Relaxed structures from a DFT study of the As vacancy at the As core of the 90° Shockley partial in GaAs (F-43m)

They can include metastable forms and reference structures, such as a clean host or a free molecule. Learned potentials proposed many of the starting structures, and made any amorphous part.

The defect in the dipole's cell (As287Ga288, charge -3), relaxed in r2SCAN:
575
Lattice="19.6274 -19.6999 0.0151 21.968 19.6999 -0.0305 0 0 16.0337" pbc="T T T"
As 20.43 -16.829 0.019
Ga 22.718 -16.002 0.018
As 15.687 -13.529 0.013
As 22.62 -13.545 0.013
Ga 18 -12.71 0.015
Ga 24.9 -12.685 0.004
As 10.983 -10.251 0.02
As 17.968 -10.248 0.012
As 24.865 -10.245 0.003
Ga 20.285 -9.432 0.01
As 20.317 -6.974 0.01
As 27.163 -7.012 -0.001
Ga 29.466 -6.245 0.009
Ga 8.593 -6.121 0.02
Ga 15.698 -6.136 0.005
Ga 22.634 -6.149 0.008
As 29.414 -3.795 0.006
As 36.219 -3.752 0.012
As 8.5 -3.662 0.022
As 15.826 -3.679 0.001
As 22.753 -3.693 0.006
Ga 3.809 -2.872 0.019
Ga 18.188 -2.863 0.009
Ga 25.076 -2.855 0.009
As 18.537 -0.419 0.011
Ga 27.983 0.33 0.023
Ga 1.115 0.411 0.032
Ga 20.869 0.417 0.007
As 35.467 2.842 -0.008
As 21.153 2.869 0.004
As 14.363 3.006 -0.005
Ga 30.665 3.613 0.039
Ga 23.498 3.689 0.01
Ga 37.76 3.709 -0.015
Ga 16.645 3.76 0.004
As 30.618 6.101 0.016
As 16.712 6.196 0.005
As 23.594 6.151 0.002
Ga 19.009 6.998 -0.001
Ga 25.934 6.953 0.008
Ga 32.95 6.955 0
As 12.129 9.423 -0.012
As 19.022 9.446 -0.001
As 25.953 9.421 0
Ga 14.43 10.212 0.009
Ga 28.28 10.244 0.008
Ga 21.324 10.266 -0.005
As 14.405 12.647 0.029
As 21.279 12.72 -0.009
As 28.247 12.714 -0.006
Ga 16.678 13.505 -0.004
Ga 23.583 13.539 -0.01
As 23.473 15.995 -0.016
Ga 18.849 16.816 -0.017
Ga 31.737 -3.34 0.081
As 3.457 -0.419 0.086
Ga 7.91 0.397 0.064
Ga 13.885 0.625 0.277
Ga 11.643 0.613 1.309
Ga 32.273 0.164 1.621
Ga 12.173 -6.052 1.947
As 12.236 -3.567 1.856
As 34.75 -0.438 1.916
As 10.971 2.936 1.9
Ga 8.706 7.023 1.949
As 16.979 -16.816 2.023
Ga 19.277 -15.991 2.025
As 19.169 -13.535 2.019
As 26.048 -13.502 1.993
Ga 14.493 -12.721 2.02
Ga 21.471 -12.718 2.016
As 21.433 -10.263 2.012
As 14.478 -10.243 2.012
As 28.307 -10.246 1.991
Ga 30.614 -9.472 2.002
Ga 9.818 -9.399 2.031
Ga 16.806 -9.421 2.019
Ga 23.733 -9.434 2.012
As 16.841 -6.954 2.024
As 23.756 -6.987 2.011
As 30.595 -7.043 2.014
As 9.826 -6.902 2.019
Ga 26.058 -6.171 2.01
Ga 32.884 -6.241 2.04
Ga 19.177 -6.144 2.018
As 5.023 -3.677 2.033
As 19.305 -3.685 2.024
As 26.139 -3.733 2.008
Ga 21.648 -2.854 2.015
Ga 35.096 -2.859 1.993
Ga 14.679 -2.806 1.984
As 29.055 -0.55 2.009
As 21.995 -0.411 2.006
Ga 17.5 0.415 2.038
Ga 24.38 0.399 1.98
Ga 39.287 0.428 1.991
As 31.895 2.696 1.976
As 4.24 2.871 2.008
As 17.722 2.874 2.008
As 24.669 2.855 1.996
Ga 27.068 3.62 2.004
Ga 34.202 3.624 1.988
Ga 20.031 3.698 2.01
Ga 6.493 3.756 1.967
Ga 13.214 3.828 1.972
As 27.109 6.107 2
As 34.146 6.114 1.993
As 13.272 6.247 2.002
As 20.133 6.157 2.003
Ga 29.46 6.914 2.034
Ga 15.575 7.001 2.009
Ga 22.449 6.979 2.005
As 15.576 9.438 2.018
As 22.475 9.44 2.001
As 29.469 9.412 2.01
Ga 17.869 10.256 2.003
Ga 24.794 10.26 2.002
As 17.826 12.701 2.002
As 24.761 12.724 1.998
Ga 20.113 13.534 1.996
Ga 27.08 13.559 2.003
As 20.002 15.984 1.991
Ga 22.282 16.816 1.988
As 21.976 19.274 1.996
As 32.859 -3.789 2.129
Ga 28.423 -2.88 2.056
Ga 7.342 -2.795 2.07
As 15.208 -0.396 2.064
Ga 4.652 0.421 2.075
As 7.036 -0.339 2.21
As 11.753 -0.36 3.637
Ga 11.186 -2.75 3.917
As 31.327 -0.475 3.888
Ga 35.823 0.409 3.931
Ga 9.859 3.808 3.93
As 9.849 6.241 3.945
As 20.438 -16.825 4.031
Ga 22.728 -15.996 4.03
As 15.687 -13.535 4.022
As 22.62 -13.544 4.021
Ga 18.001 -12.715 4.024
Ga 24.91 -12.715 4.013
As 10.982 -10.275 4.026
As 17.972 -10.254 4.019
As 24.867 -10.269 4.012
Ga 27.161 -9.455 4.002
Ga 13.3 -9.393 4.008
Ga 20.288 -9.436 4.018
As 20.325 -6.98 4.017
As 27.159 -7.026 4.011
As 13.318 -6.9 3.987
Ga 29.457 -6.252 4.023
Ga 15.673 -6.108 4.025
Ga 22.639 -6.147 4.016
Ga 8.67 -6.009 4.03
As 29.458 -3.853 4.027
As 22.763 -3.697 4.015
As 36.209 -3.728 4.003
As 15.771 -3.641 4.035
As 8.695 -3.498 4.036
Ga 3.781 -2.882 4.026
Ga 25.084 -2.865 4.02
Ga 18.155 -2.846 4.023
As 3.449 -0.425 4.029
As 25.456 -0.435 3.996
As 38.177 -0.414 3.983
Ga 27.863 0.271 3.995
Ga 1.13 0.418 4.014
Ga 20.876 0.415 4.029
As 28.213 2.753 4.003
As 14.288 2.875 3.959
As 21.168 2.869 4.007
As 35.44 2.86 3.998
As 7.576 3 3.996
Ga 30.66 3.435 4.023
Ga 16.585 3.692 4.004
Ga 23.516 3.683 3.999
Ga 37.749 3.703 3.997
As 30.635 5.991 4.011
As 16.683 6.149 4.009
As 23.609 6.152 4.001
Ga 32.942 6.921 3.999
Ga 12.138 7.035 4.001
Ga 18.986 6.969 4.006
Ga 25.949 6.961 3.997
As 19.009 9.423 4.004
As 25.977 9.439 3.999
As 12.126 9.462 4.005
Ga 14.426 10.25 4.016
Ga 21.311 10.251 4.004
Ga 28.31 10.28 4.006
As 14.397 12.687 4.036
As 21.267 12.707 4.001
As 28.307 12.771 4.001
Ga 16.673 13.53 3.998
Ga 23.57 13.528 3.999
As 23.453 15.983 3.996
Ga 18.84 16.83 3.99
Ga 31.657 -2.868 4.077
As 18.519 -0.403 4.081
Ga 14.052 0.399 4.05
Ga 8.07 0.61 4.298
Ga 10.31 0.603 5.333
As 10.945 2.928 5.909
As 16.965 -16.823 6.038
Ga 19.268 -15.998 6.037
As 19.165 -13.539 6.031
As 26.046 -13.501 6.03
Ga 14.491 -12.722 6.022
Ga 21.469 -12.72 6.028
As 21.433 -10.263 6.024
As 14.476 -10.246 6.01
As 28.31 -10.249 6.002
Ga 30.609 -9.454 6.025
Ga 9.816 -9.411 6.026
Ga 16.805 -9.43 6.02
Ga 23.734 -9.43 6.015
As 16.844 -6.968 6.015
As 23.761 -6.982 6.02
As 30.598 -7.03 6.029
As 9.824 -6.913 6.03
Ga 19.178 -6.153 6.018
Ga 26.066 -6.162 6.016
Ga 32.871 -6.185 6.046
Ga 12.167 -6.058 6.011
As 4.997 -3.708 6.021
As 19.306 -3.698 6.014
As 26.164 -3.725 6.025
As 12.222 -3.567 6.009
Ga 21.645 -2.865 6.014
Ga 28.454 -2.857 6.014
Ga 35.065 -2.89 6
Ga 7.301 -2.816 6.02
As 29.036 -0.511 5.991
As 21.993 -0.422 6.017
As 34.81 -0.449 5.952
Ga 32.386 0.243 6.049
Ga 24.335 0.407 5.988
Ga 39.292 0.421 5.989
As 4.234 2.876 6.023
As 17.701 2.87 6.013
As 24.656 2.859 6.003
Ga 27.043 3.645 5.981
Ga 34.205 3.633 6.02
Ga 13.236 3.723 5.971
Ga 20.025 3.686 6.005
Ga 6.497 3.758 6.026
As 20.129 6.148 6.008
As 27.101 6.12 6
As 34.145 6.116 6.007
As 13.259 6.173 5.988
Ga 29.46 6.895 5.998
Ga 8.71 7.014 5.966
Ga 15.553 6.986 6.008
Ga 22.448 6.967 6.003
As 15.564 9.433 6.017
As 22.472 9.429 6.005
As 29.47 9.399 6.003
Ga 17.862 10.247 6.003
Ga 24.791 10.244 6.002
As 17.821 12.692 5.997
As 24.75 12.706 6.001
Ga 20.107 13.535 6.003
Ga 27.067 13.535 5.998
As 19.996 15.988 5.998
Ga 22.28 16.822 6.002
As 22.007 19.285 6.004
As 32.818 -3.755 6.056
Ga 14.632 -2.779 6.061
As 6.75 -0.403 6.103
Ga 4.469 0.41 6.069
Ga 17.323 0.423 6.075
As 31.896 2.724 6.082
As 14.927 -0.328 6.201
As 10.201 -0.387 7.641
Ga 10.809 -2.778 7.917
Ga 27.785 0.337 7.876
Ga 35.897 0.373 7.937
Ga 9.876 3.776 7.929
As 20.432 -16.829 8.044
Ga 22.72 -15.999 8.038
As 15.672 -13.54 8.033
As 22.624 -13.54 8.031
Ga 17.99 -12.717 8.034
Ga 24.904 -12.677 8.022
As 10.975 -10.275 8.036
As 17.961 -10.255 8.03
As 24.876 -10.235 8.02
Ga 13.303 -9.429 8.017
Ga 20.28 -9.437 8.027
Ga 27.179 -9.427 8.006
As 13.345 -6.951 7.993
As 20.312 -6.979 8.028
As 27.195 -6.987 8.016
Ga 22.629 -6.152 8.022
Ga 29.497 -6.182 8.03
Ga 8.593 -6.126 8.034
Ga 15.692 -6.143 8.021
As 36.2 -3.773 7.997
As 8.499 -3.666 8.037
As 15.82 -3.685 8.016
As 22.744 -3.699 8.026
As 29.547 -3.746 8.022
Ga 3.806 -2.873 8.04
Ga 18.18 -2.868 8.021
Ga 25.064 -2.864 8.009
As 18.531 -0.423 8.019
As 25.404 -0.426 8.008
As 38.216 -0.432 8.003
Ga 20.86 0.418 8.001
As 28.163 2.798 8.001
As 35.431 2.817 8.024
As 7.634 2.879 8.004
As 21.155 2.868 8.012
As 14.364 3.006 8.008
Ga 30.58 3.532 8.043
Ga 23.502 3.687 8.003
Ga 37.734 3.697 8.017
Ga 16.647 3.762 8.015
As 30.605 6.045 8.023
As 23.597 6.148 8.01
As 9.843 6.21 7.963
As 16.711 6.2 8.013
Ga 25.937 6.948 8.006
Ga 32.932 6.922 8.009
Ga 12.141 6.993 7.989
Ga 19.009 7 8.012
As 12.131 9.422 7.995
As 19.019 9.449 8.012
As 25.955 9.416 8.009
Ga 14.418 10.25 8.019
Ga 28.287 10.226 8.01
Ga 21.322 10.263 8.009
As 14.378 12.689 8.038
As 21.274 12.718 8.008
As 28.25 12.701 8.005
Ga 16.669 13.494 8.001
Ga 23.58 13.536 8.007
As 23.469 15.992 8.006
Ga 18.827 16.806 8.003
As 3.457 -0.42 8.116
Ga 1.116 0.411 8.073
Ga 7.911 0.397 8.081
Ga 31.844 -2.962 8.164
Ga 13.889 0.623 8.289
As 32.372 -0.584 8.573
Ga 11.646 0.612 9.322
As 34.642 -0.59 9.8
As 12.234 -3.571 9.872
As 10.974 2.935 9.915
As 16.97 -16.826 10.043
Ga 19.272 -15.995 10.045
As 19.163 -13.54 10.036
As 26.047 -13.506 10.009
Ga 14.456 -12.761 10.038
Ga 21.468 -12.719 10.032
As 14.457 -10.273 10.03
As 21.433 -10.263 10.028
As 28.304 -10.256 10.005
Ga 30.613 -9.5 10.013
Ga 9.815 -9.407 10.043
Ga 16.788 -9.441 10.035
Ga 23.734 -9.432 10.026
As 30.599 -7.08 10.014
As 16.827 -6.97 10.04
As 23.76 -6.982 10.025
As 9.824 -6.908 10.034
Ga 19.163 -6.155 10.033
Ga 26.066 -6.166 10.016
Ga 12.171 -6.056 9.963
As 5.026 -3.682 10.046
As 19.286 -3.695 10.04
As 26.152 -3.717 10.015
Ga 35.076 -2.992 10.017
Ga 21.623 -2.861 10.025
Ga 28.462 -2.92 10.017
Ga 14.677 -2.808 10
As 28.734 -0.471 9.98
As 21.924 -0.412 10.031
Ga 24.269 0.42 9.992
Ga 39.242 0.415 10.033
As 4.243 2.868 10.024
As 17.724 2.874 10.019
As 24.635 2.865 10.017
Ga 34.133 3.537 10.026
Ga 27.023 3.649 10.013
Ga 20.034 3.698 10.022
Ga 6.495 3.753 9.982
Ga 13.217 3.825 9.986
As 27.092 6.123 10.02
As 34.093 6.052 10.014
As 13.273 6.244 10.014
As 20.135 6.157 10.017
Ga 29.45 6.904 10.036
Ga 8.704 7.015 9.963
Ga 15.575 7.002 10.017
Ga 22.452 6.976 10.017
As 15.574 9.439 10.018
As 22.476 9.437 10.015
As 29.467 9.404 10.022
Ga 17.867 10.257 10.02
Ga 24.796 10.254 10.015
As 17.817 12.703 10.018
As 24.762 12.718 10.012
Ga 20.106 13.529 10.013
Ga 27.082 13.553 10.014
As 19.99 15.98 10.008
Ga 22.271 16.813 10.007
As 21.946 19.27 10.028
Ga 32.875 -6.265 10.099
Ga 7.343 -2.797 10.085
As 15.21 -0.398 10.079
Ga 4.659 0.419 10.095
Ga 17.502 0.415 10.05
As 31.698 2.731 10.123
As 32.826 -3.846 10.195
As 7.04 -0.342 10.227
Ga 31.026 0.328 10.413
As 11.757 -0.36 11.653
Ga 11.187 -2.75 11.933
Ga 9.861 3.802 11.945
As 20.443 -16.83 12.042
Ga 22.731 -15.999 12.044
As 15.665 -13.558 12.038
As 22.618 -13.548 12.035
Ga 17.985 -12.73 12.038
Ga 24.907 -12.723 12.027
As 10.976 -10.276 12.043
As 17.961 -10.268 12.034
As 24.86 -10.278 12.027
Ga 27.155 -9.475 12.014
Ga 13.295 -9.398 12.026
Ga 20.279 -9.445 12.032
As 20.314 -6.988 12.031
As 27.148 -7.046 12.02
As 13.315 -6.904 12.003
Ga 29.458 -6.331 12.015
Ga 22.628 -6.155 12.025
Ga 15.669 -6.112 12.042
Ga 8.671 -6.009 12.044
As 29.443 -3.925 12.001
As 22.739 -3.701 12.023
As 36.205 -3.743 12.05
Ga 3.783 -2.887 12.039
Ga 25.055 -2.875 12.011
Ga 18.147 -2.848 12.042
As 3.449 -0.429 12.042
As 25.327 -0.425 12.015
As 38.035 -0.43 11.983
Ga 1.128 0.412 12.027
Ga 27.644 0.375 11.956
Ga 35.599 0.376 11.984
As 28.149 2.807 12.046
As 35.395 2.835 12.027
As 14.29 2.875 11.976
As 21.159 2.872 12.03
As 7.577 2.996 12.012
Ga 16.587 3.69 12.018
Ga 23.502 3.694 12.027
Ga 37.729 3.677 12.007
As 16.684 6.147 12.02
As 9.848 6.232 11.959
As 23.604 6.159 12.023
Ga 32.934 6.922 12.026
Ga 12.139 7.02 12.018
Ga 18.987 6.968 12.022
Ga 25.943 6.967 12.027
As 12.128 9.443 12.019
As 19.008 9.423 12.021
As 25.974 9.443 12.02
Ga 14.436 10.204 12.037
Ga 21.312 10.248 12.02
Ga 28.307 10.283 12.018
As 21.267 12.704 12.015
As 28.307 12.772 12.014
Ga 16.675 13.511 12.032
Ga 23.571 13.524 12.014
As 23.454 15.979 12.008
Ga 18.828 16.826 12.007
As 15.765 -3.644 12.053
As 8.697 -3.499 12.051
As 18.501 -0.404 12.107
Ga 14.056 0.399 12.067
Ga 20.848 0.421 12.065
Ga 30.584 3.556 12.143
As 30.598 6.062 12.074
As 14.415 12.629 12.055
Ga 31.632 -2.984 12.189
Ga 8.076 0.606 12.314
As 31.168 -0.608 12.824
Ga 10.313 0.602 13.349
As 28.857 -0.628 13.813
As 10.946 2.926 13.928
As 16.968 -16.828 14.037
Ga 19.271 -16.003 14.042
As 19.161 -13.545 14.043
As 26.043 -13.507 14.046
Ga 14.489 -12.725 14.041
Ga 21.465 -12.726 14.041
As 21.425 -10.27 14.038
As 28.304 -10.263 14.018
As 14.475 -10.248 14.026
Ga 30.607 -9.485 14.04
Ga 9.817 -9.4 14.046
Ga 16.804 -9.432 14.036
Ga 23.726 -9.444 14.029
As 30.59 -7.061 14.043
As 16.844 -6.969 14.031
As 23.742 -6.997 14.031
As 9.824 -6.905 14.047
Ga 19.177 -6.153 14.035
Ga 26.046 -6.198 14.023
Ga 12.169 -6.053 14.027
As 26.094 -3.757 14.026
As 5 -3.708 14.035
As 19.304 -3.698 14.031
As 12.222 -3.564 14.026
Ga 28.391 -3.02 13.961
Ga 21.642 -2.864 14.035
Ga 7.304 -2.816 14.035
As 21.982 -0.42 14.049
Ga 39.246 0.412 13.972
As 4.234 2.872 14.037
As 17.698 2.871 14.033
As 24.638 2.87 14.039
Ga 13.236 3.72 13.99
Ga 20.022 3.688 14.031
Ga 6.498 3.753 14.04
As 20.127 6.15 14.028
As 27.093 6.131 14.037
As 34.139 6.118 14.029
As 13.259 6.17 14.009
Ga 8.708 7.002 13.981
Ga 15.56 6.966 14.027
Ga 22.445 6.969 14.028
As 15.575 9.407 14.039
As 22.471 9.43 14.024
As 29.46 9.436 14.032
Ga 17.866 10.242 14.026
Ga 24.791 10.246 14.024
As 17.827 12.691 14.027
As 24.751 12.708 14.018
Ga 20.112 13.534 14.019
Ga 27.068 13.536 14.013
As 20.001 15.989 14.009
Ga 22.284 16.823 14.011
As 21.981 19.282 13.997
Ga 32.89 -6.303 14.07
As 32.874 -3.859 14.08
Ga 35.09 -2.887 14.064
Ga 14.633 -2.778 14.08
As 34.666 -0.471 14.072
As 6.754 -0.405 14.117
Ga 4.474 0.408 14.079
Ga 17.318 0.425 14.103
Ga 24.315 0.422 14.054
As 31.884 2.709 14.141
Ga 34.186 3.634 14.059
Ga 27.018 3.654 14.052
Ga 29.438 6.951 14.053
As 14.924 -0.327 14.223
Ga 32.348 0.247 14.898
As 10.201 -0.386 15.658
Ga 10.809 -2.775 15.935
Ga 9.874 3.775 15.947
Ga 13.313 -9.415 16.033
Ga 27.169 -9.449 16.022
As 13.351 -6.94 16.01
As 25.526 -0.428 15.988
As 38.225 -0.427 16.006
Ga 35.907 0.386 15.993
As 28.244 2.807 16.018
As 7.632 2.879 16.022
As 9.842 6.209 15.982
Ga 12.139 6.992 16.011
